Relaxed structures from a DFT study of interstitial Ir in GaAs (F-43m)

They can include metastable forms and reference structures, such as a clean host or a free molecule. Learned potentials proposed many of the starting structures, and made any amorphous part.

A periodic cell (As108Ga108Ir, charge -1), relaxed in HSE06:
217
Lattice="0 0 -17.0037 17.0042 0 0 0 -17.0043 0" pbc="T T T"
Ga 14.171 -14.166 -16.998
Ga 11.341 -11.338 -17
Ga 0.006 -5.666 -17.001
As 1.415 -15.59 -15.592
As 7.085 -15.586 -15.588
As 12.755 -15.587 -15.587
As 4.248 -12.773 -15.608
As 9.921 -12.756 -15.589
As 15.588 -12.748 -15.583
As 1.408 -9.92 -15.601
As 7.093 -9.923 -15.603
As 12.757 -9.921 -15.586
As 4.271 -7.08 -15.603
As 9.918 -7.085 -15.602
As 15.563 -7.088 -15.618
As 1.437 -4.242 -15.597
As 7.089 -4.247 -15.589
As 12.733 -4.248 -15.607
As 4.253 -1.414 -15.589
As 9.917 -1.414 -15.589
As 15.589 -1.421 -15.592
Ga 8.507 -16.997 -14.171
Ga 5.663 -14.177 -14.17
Ga 11.343 -14.166 -14.171
Ga 17.002 -14.179 -14.172
Ga 2.805 -11.374 -14.208
Ga 8.5 -11.342 -14.175
Ga 14.189 -11.319 -14.154
Ga 5.69 -8.497 -14.191
Ga 11.325 -8.507 -14.182
Ga 16.997 -8.481 -14.197
Ga 8.514 -5.667 -14.179
Ga 14.134 -5.684 -14.203
Ga 2.922 -5.604 -14.184
Ga 0.003 -2.845 -14.176
Ga 5.686 -2.815 -14.169
Ga 11.331 -2.833 -14.171
Ga 2.832 0 -14.172
Ga 14.17 -0.007 -14.174
As 1.372 -6.946 -12.922
As 9.924 -15.582 -12.756
As 15.583 -15.596 -12.756
As 1.406 -12.764 -12.753
As 7.092 -12.767 -12.757
As 12.759 -12.75 -12.755
As 4.297 -10.002 -12.84
As 9.914 -9.926 -12.76
As 7.104 -7.082 -12.763
As 12.73 -7.091 -12.765
As 9.918 -4.247 -12.75
As 15.509 -4.228 -12.804
As 1.417 -1.418 -12.757
As 12.739 -1.407 -12.756
As 4.25 -15.592 -12.748
As 15.608 -9.898 -12.732
As 4.292 -4.219 -12.726
As 7.097 -1.403 -12.748
Ga 3.045 -8.557 -11.418
Ga 16.923 -5.553 -11.366
Ga 11.328 -17.002 -11.336
Ga 2.833 -14.171 -11.333
Ga 8.502 -14.181 -11.336
Ga 14.155 -14.19 -11.337
Ga 5.686 -11.355 -11.331
Ga 16.994 -11.361 -11.312
Ga 11.324 -11.349 -11.34
Ga 8.51 -8.503 -11.337
Ga 14.138 -8.505 -11.334
Ga 11.336 -5.666 -11.334
Ga 5.742 -5.628 -11.329
Ga 2.851 -2.805 -11.323
Ga 8.508 -2.824 -11.325
Ga 14.148 -2.822 -11.335
Ga 0 -0.003 -11.335
Ga 5.666 -0.005 -11.323
Ir 0.907 -7.803 -10.674
As 4.407 -7.135 -9.973
As 1.365 -4.176 -9.956
As 1.418 -15.589 -9.917
As 7.089 -15.592 -9.916
As 12.743 -15.597 -9.917
As 4.262 -12.761 -9.913
As 9.916 -12.768 -9.92
As 15.562 -12.784 -9.921
As 7.101 -9.928 -9.918
As 12.728 -9.935 -9.923
As 9.92 -7.083 -9.917
As 15.48 -7.076 -9.899
As 7.102 -4.21 -9.888
As 12.745 -4.243 -9.91
As 4.273 -1.42 -9.893
As 9.921 -1.408 -9.914
As 15.585 -1.417 -9.917
As 1.372 -10.062 -9.8
Ga 2.275 -6.296 -9.14
Ga 0.004 -14.169 -8.499
Ga 5.675 -14.179 -8.497
Ga 11.32 -14.191 -8.499
Ga 14.131 -11.374 -8.515
Ga 8.512 -11.344 -8.502
Ga 5.737 -8.496 -8.464
Ga 11.336 -8.501 -8.499
Ga 8.505 -5.663 -8.497
Ga 14.165 -5.625 -8.454
Ga 0.013 -2.798 -8.469
Ga 11.33 -2.828 -8.496
Ga 2.837 -0.005 -8.499
Ga 8.485 -0.017 -8.494
Ga 14.173 0.001 -8.502
Ga 2.903 -11.342 -8.442
Ga 16.919 -8.547 -8.395
Ga 5.599 -2.904 -8.416
As 4.09 -4.412 -7.251
As 4.256 -15.59 -7.08
As 9.905 -15.601 -7.081
As 15.593 -15.591 -7.082
As 1.432 -12.763 -7.075
As 7.088 -12.753 -7.082
As 12.729 -12.776 -7.08
As 15.505 -9.977 -7.057
As 4.287 -9.893 -7.057
As 9.916 -9.916 -7.081
As 12.743 -7.078 -7.073
As 9.917 -4.242 -7.076
As 15.603 -4.227 -7.061
As 1.444 -1.414 -7.054
As 7.067 -1.432 -7.087
As 12.754 -1.413 -7.082
As 1.358 -7.13 -7.028
As 7.1 -7.053 -7.048
Ga 2.834 -14.183 -5.659
Ga 8.5 -14.173 -5.665
Ga 14.171 -14.177 -5.669
Ga -0.001 -11.345 -5.673
Ga 5.682 -11.335 -5.653
Ga 11.329 -11.338 -5.667
Ga 8.506 -8.49 -5.66
Ga 14.148 -8.504 -5.653
Ga 11.329 -5.663 -5.661
Ga 5.598 -5.579 -5.739
Ga 2.922 -2.905 -5.739
Ga 8.491 -2.828 -5.663
Ga 14.171 -2.822 -5.655
Ga 0.012 -0.001 -5.663
Ga 5.672 -0.01 -5.664
Ga 11.335 -0.001 -5.666
Ga 2.847 -8.488 -5.646
Ga 0.015 -5.642 -5.639
As 15.586 -12.76 -4.251
As 1.416 -9.921 -4.254
As 4.27 -7.058 -4.259
As 15.586 -7.083 -4.253
As 7.069 -4.251 -4.267
As 1.444 -4.223 -4.253
As 4.249 -1.432 -4.269
As 9.918 -1.416 -4.25
As 1.419 -15.59 -4.241
As 7.084 -15.587 -4.249
As 12.752 -15.588 -4.249
As 4.252 -12.754 -4.249
As 9.916 -12.755 -4.248
As 7.094 -9.914 -4.241
As 12.737 -9.922 -4.239
As 9.919 -7.081 -4.243
As 12.754 -4.248 -4.247
As 15.591 -1.409 -4.242
Ga 8.487 -5.659 -2.852
Ga 2.84 -0.017 -2.851
Ga 14.171 -17.001 -2.829
Ga 5.668 -14.172 -2.834
Ga 11.337 -14.171 -2.833
Ga 17.002 -14.174 -2.833
Ga 2.831 -11.337 -2.836
Ga 8.504 -11.337 -2.829
Ga 14.168 -11.341 -2.839
Ga 0 -8.502 -2.837
Ga 5.664 -8.488 -2.843
Ga 11.326 -8.502 -2.831
Ga 2.836 -5.665 -2.84
Ga 14.174 -5.669 -2.834
Ga 0.013 -2.832 -2.837
Ga 5.673 -2.828 -2.846
Ga 11.335 -2.832 -2.834
Ga 8.503 0.001 -2.834
As 4.251 -15.599 -1.43
As 9.919 -15.587 -1.416
As 15.585 -15.584 -1.412
As 1.415 -12.757 -1.421
As 7.084 -12.754 -1.417
As 12.753 -12.755 -1.416
As 4.25 -9.913 -1.424
As 9.921 -9.923 -1.413
As 15.582 -9.922 -1.426
As 1.418 -7.083 -1.42
As 7.09 -7.082 -1.427
As 12.743 -7.082 -1.428
As 4.256 -4.244 -1.424
As 9.907 -4.248 -1.43
As 15.594 -4.249 -1.42
As 1.419 -1.408 -1.422
As 7.085 -1.414 -1.418
As 12.753 -1.416 -1.417
Ga 2.832 -14.187 -0.018
Ga 8.502 -14.17 0
Ga 5.662 -11.336 -0.008
Ga 17.001 -11.339 -0.009
Ga 2.834 -8.499 -0.002
Ga 8.502 -8.501 -0.012
Ga 14.155 -8.504 -0.02
Ga 5.679 -5.662 -0.015
Ga 11.324 -5.665 -0.019
Ga 2.836 -2.825 -0.015
Ga 8.502 -2.83 -0.004
Ga 14.172 -2.837 -0.005
Ga -0.001 -0.002 -0.003
Ga 5.669 0.001 -0.002
Ga 11.337 0.001 0

A periodic cell (As108Ga108Ir, net moment 1 μB), relaxed in HSE06:
217
Lattice="0 0 -17.0037 17.0042 0 0 0 -17.0043 0" pbc="T T T"
Ga 2.832 -8.501 -17.001
Ga -0.001 -5.672 -16.999
Ga 5.672 -5.668 -16.997
As 1.419 -15.605 -15.604
As 7.083 -15.585 -15.588
As 12.749 -15.59 -15.591
As 4.247 -12.753 -15.588
As 9.915 -12.756 -15.591
As 15.578 -12.761 -15.594
As 1.408 -9.929 -15.604
As 7.089 -9.92 -15.594
As 12.742 -9.927 -15.598
As 4.25 -7.084 -15.578
As 9.911 -7.084 -15.599
As 15.56 -7.091 -15.613
As 12.748 -4.251 -15.592
As 1.42 -4.244 -15.59
As 7.088 -4.25 -15.583
As 4.254 -1.415 -15.586
As 9.917 -1.417 -15.588
As 15.584 -1.417 -15.593
Ga 8.503 -17.001 -14.173
Ga 5.665 -14.171 -14.17
Ga 11.332 -14.173 -14.176
Ga 16.995 -14.203 -14.202
Ga 2.814 -11.342 -14.177
Ga 8.499 -11.34 -14.172
Ga 14.165 -11.335 -14.175
Ga 5.679 -8.504 -14.174
Ga 11.32 -8.508 -14.191
Ga 16.973 -8.518 -14.211
Ga 8.509 -5.667 -14.171
Ga 14.161 -5.676 -14.179
Ga 2.882 -5.609 -14.168
Ga 5.678 -2.823 -14.171
Ga 11.335 -2.835 -14.172
Ga 17 -2.834 -14.174
Ga 2.835 -0.002 -14.17
Ga 14.165 -0.006 -14.175
As 1.367 -7.045 -12.867
As 4.254 -15.591 -12.752
As 9.917 -15.587 -12.756
As 15.58 -15.597 -12.76
As 1.414 -12.805 -12.795
As 7.084 -12.756 -12.753
As 12.746 -12.761 -12.762
As 4.263 -9.937 -12.77
As 9.916 -9.923 -12.759
As 15.585 -9.932 -12.755
As 7.094 -7.083 -12.755
As 12.727 -7.091 -12.78
As 9.923 -4.25 -12.751
As 15.573 -4.247 -12.766
As 1.415 -1.417 -12.756
As 7.093 -1.412 -12.752
As 12.747 -1.417 -12.756
As 4.279 -4.227 -12.725
Ga 16.949 -11.455 -11.39
Ga 14.129 -8.519 -11.367
Ga 2.983 -8.404 -11.405
Ga 2.832 -14.178 -11.337
Ga 8.501 -14.174 -11.337
Ga 14.137 -14.204 -11.345
Ga 5.675 -11.341 -11.328
Ga 11.327 -11.35 -11.343
Ga 8.509 -8.503 -11.339
Ga 11.341 -5.672 -11.337
Ga 0.006 -5.616 -11.33
Ga 5.727 -5.635 -11.324
Ga 2.84 -2.812 -11.326
Ga 8.518 -2.822 -11.337
Ga 14.166 -2.833 -11.341
Ga 5.675 0 -11.335
Ga 11.328 -0.005 -11.34
Ga 17.001 -0.002 -11.339
Ir 0.712 -8.15 -10.628
As 15.475 -7.047 -9.968
As 1.417 -15.592 -9.919
As 7.095 -15.595 -9.918
As 12.736 -15.605 -9.916
As 4.27 -12.775 -9.916
As 9.915 -12.76 -9.92
As 15.544 -12.806 -9.922
As 1.412 -10.23 -9.916
As 7.096 -9.922 -9.919
As 12.736 -9.93 -9.928
As 9.922 -7.084 -9.918
As 4.333 -7.044 -9.911
As 1.424 -4.225 -9.912
As 7.117 -4.222 -9.905
As 12.75 -4.243 -9.917
As 4.261 -1.407 -9.91
As 9.922 -1.412 -9.915
As 15.584 -1.417 -9.921
Ga 2.841 -16.998 -8.495
Ga -0.001 -14.178 -8.504
Ga 5.686 -14.185 -8.499
Ga 11.334 -14.174 -8.502
Ga 8.509 -11.339 -8.499
Ga 14.162 -11.342 -8.522
Ga 5.705 -8.492 -8.497
Ga 11.339 -8.501 -8.504
Ga 2.81 -5.703 -8.526
Ga 8.515 -5.662 -8.495
Ga 14.172 -5.608 -8.456
Ga 0.01 -2.812 -8.496
Ga 5.666 -2.836 -8.491
Ga 11.335 -2.829 -8.501
Ga 8.505 -0.005 -8.498
Ga 14.17 -0.002 -8.501
Ga 2.922 -11.388 -8.414
Ga 16.936 -8.404 -8.354
As 4.259 -15.587 -7.077
As 9.917 -15.587 -7.082
As 15.589 -15.591 -7.082
As 1.421 -12.775 -7.066
As 7.087 -12.751 -7.083
As 12.752 -12.753 -7.088
As 4.277 -9.887 -7.059
As 9.923 -9.916 -7.084
As 15.571 -9.937 -7.074
As 7.102 -7.076 -7.072
As 12.762 -7.084 -7.086
As 4.237 -4.266 -7.1
As 9.928 -4.247 -7.078
As 15.615 -4.227 -7.058
As 1.426 -1.407 -7.075
As 7.087 -1.418 -7.08
As 12.754 -1.415 -7.083
As 1.425 -7.044 -7.004
Ga 2.837 -14.186 -5.65
Ga 8.503 -14.169 -5.666
Ga 14.17 -14.171 -5.671
Ga 0.008 -11.341 -5.662
Ga 5.679 -11.333 -5.657
Ga 11.337 -11.338 -5.669
Ga 8.51 -8.501 -5.662
Ga 14.166 -8.505 -5.657
Ga 5.665 -5.66 -5.671
Ga 11.343 -5.668 -5.665
Ga 2.845 -2.836 -5.67
Ga 8.505 -2.833 -5.664
Ga 14.169 -2.823 -5.658
Ga 0.001 0 -5.661
Ga 5.674 -0.001 -5.662
Ga 11.336 0.001 -5.667
Ga 2.839 -8.492 -5.631
Ga 0.012 -5.636 -5.609
As 12.752 -15.585 -4.253
As 9.919 -12.753 -4.252
As 15.587 -12.756 -4.253
As 7.085 -4.249 -4.251
As 9.92 -1.415 -4.25
As 1.418 -15.596 -4.241
As 7.087 -15.585 -4.249
As 4.253 -12.751 -4.249
As 1.417 -9.922 -4.241
As 7.092 -9.916 -4.244
As 12.747 -9.92 -4.248
As 4.264 -7.076 -4.235
As 9.922 -7.082 -4.25
As 15.585 -7.083 -4.242
As 1.431 -4.222 -4.22
As 12.757 -4.25 -4.248
As 4.256 -1.418 -4.249
As 15.588 -1.412 -4.243
Ga 14.167 -17.001 -2.833
Ga -0.001 -14.174 -2.835
Ga 5.67 -14.169 -2.833
Ga 11.335 -14.172 -2.836
Ga 2.837 -11.339 -2.827
Ga 8.504 -11.338 -2.832
Ga 14.168 -11.34 -2.837
Ga 5.674 -8.501 -2.826
Ga 11.329 -8.502 -2.835
Ga 17.002 -8.503 -2.827
Ga 2.841 -5.662 -2.821
Ga 8.501 -5.666 -2.835
Ga 14.169 -5.667 -2.827
Ga -0.001 -2.822 -2.818
Ga 5.672 -2.833 -2.831
Ga 11.336 -2.833 -2.834
Ga 2.838 -0.005 -2.831
Ga 8.504 0.001 -2.833
As 4.254 -15.587 -1.419
As 9.919 -15.587 -1.418
As 15.584 -15.587 -1.419
As 1.416 -12.76 -1.421
As 7.084 -12.753 -1.417
As 12.75 -12.756 -1.422
As 4.252 -9.916 -1.414
As 9.916 -9.921 -1.42
As 15.581 -9.923 -1.42
As 1.418 -7.084 -1.415
As 7.087 -7.082 -1.415
As 12.741 -7.084 -1.425
As 15.589 -4.251 -1.413
As 4.258 -4.247 -1.408
As 9.917 -4.248 -1.42
As 1.421 -1.412 -1.414
As 7.086 -1.415 -1.416
As 12.752 -1.417 -1.419
Ga 2.834 -14.174 -0.002
Ga 8.5 -14.172 -0.002
Ga 14.165 -14.173 -0.005
Ga 5.667 -11.338 0
Ga 11.33 -11.341 -0.006
Ga 16.997 -11.35 -0.009
Ga 8.501 -8.502 -0.007
Ga 14.149 -8.508 -0.017
Ga 11.332 -5.667 -0.004
Ga 2.835 -2.829 -0.001
Ga 8.502 -2.833 0
Ga 14.168 -2.835 -0.001
Ga 5.669 0.001 0
Ga 11.335 -0.002 -0.002
Ga 17 -0.005 -0.008

A periodic cell (As108Ga108Ir, charge +1, net moment 2 μB), relaxed in HSE06:
217
Lattice="0 0 -17.0037 17.0042 0 0 0 -17.0043 0" pbc="T T T"
Ga 14.167 -8.499 -16.999
Ga 11.339 -5.673 -17.001
As 1.418 -15.583 -15.587
As 7.078 -15.588 -15.596
As 12.74 -15.568 -15.612
As 4.25 -12.76 -15.595
As 9.914 -12.751 -15.592
As 15.584 -12.746 -15.588
As 1.422 -9.953 -15.62
As 7.087 -9.924 -15.592
As 12.753 -9.919 -15.587
As 4.271 -7.098 -15.613
As 9.919 -7.085 -15.587
As 15.587 -7.072 -15.58
As 7.092 -4.254 -15.59
As 12.764 -4.252 -15.582
As 1.414 -4.247 -15.58
As 4.254 -1.415 -15.587
As 9.888 -1.41 -15.618
As 15.59 -1.42 -15.58
Ga 2.847 -16.991 -14.174
Ga 14.177 -16.96 -14.212
Ga 0.001 -14.16 -14.178
Ga 5.668 -14.17 -14.175
Ga 11.331 -14.163 -14.175
Ga 2.835 -11.349 -14.176
Ga 8.502 -11.337 -14.172
Ga 14.166 -11.332 -14.165
Ga 16.983 -8.561 -14.228
Ga 5.675 -8.509 -14.175
Ga 11.326 -8.513 -14.18
Ga 2.88 -5.662 -14.216
Ga 8.505 -5.673 -14.167
Ga 11.279 -2.855 -14.227
Ga 0.04 -2.794 -14.153
Ga 5.679 -2.832 -14.18
Ga 8.49 0.002 -14.177
Ga 14.166 -5.671 -14.145
As 1.518 -7.214 -12.881
As 12.628 -1.322 -12.879
As 9.894 -15.568 -12.766
As 15.58 -15.571 -12.765
As 1.417 -12.752 -12.751
As 7.085 -12.753 -12.759
As 12.749 -12.751 -12.757
As 4.271 -9.945 -12.764
As 9.919 -9.919 -12.753
As 7.088 -7.09 -12.757
As 12.748 -7.089 -12.758
As 4.27 -4.259 -12.767
As 7.086 -1.417 -12.752
As 4.257 -15.581 -12.75
As 15.587 -9.913 -12.74
As 9.924 -4.252 -12.742
As 15.611 -4.231 -12.704
As 1.441 -1.393 -12.735
Ga 0.273 -5.776 -11.452
Ga 2.878 -2.821 -11.352
Ga 14.066 -2.562 -11.441
Ga 0.013 -16.964 -11.347
Ga 5.673 -17 -11.334
Ga 11.294 -16.96 -11.329
Ga 2.839 -14.166 -11.333
Ga 8.494 -14.159 -11.335
Ga 14.167 -14.161 -11.339
Ga 0.003 -11.338 -11.331
Ga 5.681 -11.346 -11.334
Ga 11.341 -11.332 -11.34
Ga 2.88 -8.547 -11.327
Ga 8.507 -8.499 -11.339
Ga 14.167 -8.476 -11.339
Ga 5.679 -5.673 -11.34
Ga 11.361 -5.671 -11.34
Ga 8.501 -2.832 -11.332
Ga 15.497 -4.352 -10.009
As 1.425 -15.58 -9.913
As 7.089 -15.586 -9.918
As 12.741 -15.571 -9.926
As 15.588 -12.752 -9.919
As 4.252 -12.749 -9.917
As 9.918 -12.746 -9.922
As 1.414 -9.912 -9.915
As 7.094 -9.921 -9.921
As 12.766 -9.913 -9.92
As 4.27 -7.098 -9.926
As 9.926 -7.072 -9.919
As 15.609 -7.034 -9.897
As 1.486 -4.26 -9.931
As 7.087 -4.251 -9.92
As 12.802 -4.231 -9.895
As 4.259 -1.41 -9.914
As 9.926 -1.42 -9.916
As 15.585 -1.353 -9.921
Ir 16.886 -2.963 -8.62
Ga 14.159 -16.964 -8.489
Ga 0.002 -14.169 -8.5
Ga 5.645 -14.195 -8.501
Ga 11.328 -14.16 -8.501
Ga 8.478 -11.363 -8.503
Ga 2.836 -11.336 -8.494
Ga 14.175 -11.338 -8.499
Ga 11.278 -8.561 -8.523
Ga 0.041 -8.484 -8.461
Ga 5.68 -8.512 -8.5
Ga 2.875 -5.681 -8.491
Ga 8.501 -5.664 -8.5
Ga 5.67 -2.834 -8.501
Ga 11.353 -2.794 -8.462
Ga 2.785 -0.051 -8.49
Ga 8.503 0.001 -8.495
Ga 14.054 -5.776 -8.229
As 1.303 -1.534 -7.199
As 4.221 -15.617 -7.094
As 9.919 -15.583 -7.084
As 15.593 -15.58 -7.077
As 1.418 -12.753 -7.084
As 7.063 -12.776 -7.087
As 12.755 -12.752 -7.085
As 9.886 -9.953 -7.08
As 4.255 -9.918 -7.083
As 15.591 -9.912 -7.088
As 1.441 -7.066 -7.061
As 7.087 -7.084 -7.085
As 4.257 -4.245 -7.079
As 9.926 -4.247 -7.088
As 7.084 -1.416 -7.085
As 12.771 -1.393 -7.061
As 12.625 -7.214 -6.984
As 15.575 -4.26 -7.016
Ga 11.332 -16.991 -5.655
Ga 2.83 -14.185 -5.672
Ga 8.492 -14.176 -5.668
Ga 14.173 -14.166 -5.663
Ga 0.008 -11.336 -5.666
Ga 5.663 -11.347 -5.668
Ga 11.33 -11.349 -5.667
Ga 2.848 -8.506 -5.654
Ga 8.49 -8.51 -5.667
Ga 5.672 -5.666 -5.665
Ga 2.787 -2.821 -5.715
Ga 8.503 -2.828 -5.667
Ga 0.012 -0.051 -5.717
Ga 5.654 -0.004 -5.672
Ga 14.179 -8.547 -5.622
Ga 0.011 -5.681 -5.627
Ga 11.29 -5.662 -5.622
Ga 14.154 -2.821 -5.624
As 1.408 -15.617 -4.281
As 7.075 -15.593 -4.257
As 4.245 -12.764 -4.257
As 9.911 -12.76 -4.252
As 7.078 -9.928 -4.252
As 7.088 -4.249 -4.251
As 4.224 -1.426 -4.278
As 12.756 -15.581 -4.245
As 15.589 -12.749 -4.25
As 1.419 -9.918 -4.247
As 12.742 -9.945 -4.231
As 4.257 -7.082 -4.245
As 9.893 -7.098 -4.231
As 15.58 -7.098 -4.232
As 12.739 -4.259 -4.233
As 1.423 -4.245 -4.245
As 9.919 -1.415 -4.248
As 15.592 -1.41 -4.243
Ga 0.001 -14.195 -2.858
Ga 5.646 -2.833 -2.856
Ga 14.173 -17 -2.829
Ga 5.664 -14.175 -2.838
Ga 11.331 -14.17 -2.834
Ga 2.834 -11.347 -2.84
Ga 8.498 -11.341 -2.835
Ga 14.172 -11.346 -2.821
Ga 0.002 -8.512 -2.822
Ga 5.668 -8.509 -2.834
Ga 11.331 -8.509 -2.827
Ga 2.837 -5.666 -2.83
Ga 8.491 -5.668 -2.823
Ga 14.166 -5.673 -2.823
Ga 0.001 -2.834 -2.832
Ga 11.326 -2.832 -2.823
Ga 2.83 -0.004 -2.848
Ga 8.492 0 -2.839
As 4.245 -15.593 -1.427
As 9.91 -15.588 -1.424
As 15.588 -15.586 -1.413
As 1.415 -12.776 -1.439
As 7.081 -12.757 -1.422
As 12.747 -12.753 -1.417
As 4.25 -9.928 -1.424
As 9.914 -9.924 -1.415
As 15.585 -9.921 -1.408
As 1.417 -7.084 -1.415
As 7.084 -7.092 -1.418
As 12.749 -7.09 -1.414
As 9.916 -4.254 -1.41
As 15.587 -4.251 -1.415
As 4.251 -4.249 -1.414
As 1.417 -1.416 -1.418
As 7.065 -1.419 -1.437
As 12.754 -1.417 -1.416
Ga 2.834 -14.176 -0.01
Ga 8.498 -14.171 -0.004
Ga 14.171 -14.159 -0.008
Ga -0.001 -11.363 -0.025
Ga 5.667 -11.341 -0.004
Ga 11.334 -11.337 -0.001
Ga 2.835 -8.51 -0.013
Ga 8.501 -8.505 -0.001
Ga 0.002 -5.664 -0.001
Ga 5.679 -5.668 -0.011
Ga 2.835 -2.828 0
Ga 8.479 -2.833 -0.023
Ga 14.174 -2.832 -0.001
Ga 0.007 0.001 0.001
Ga 5.663 0 -0.01
Ga 11.329 0.002 -0.013
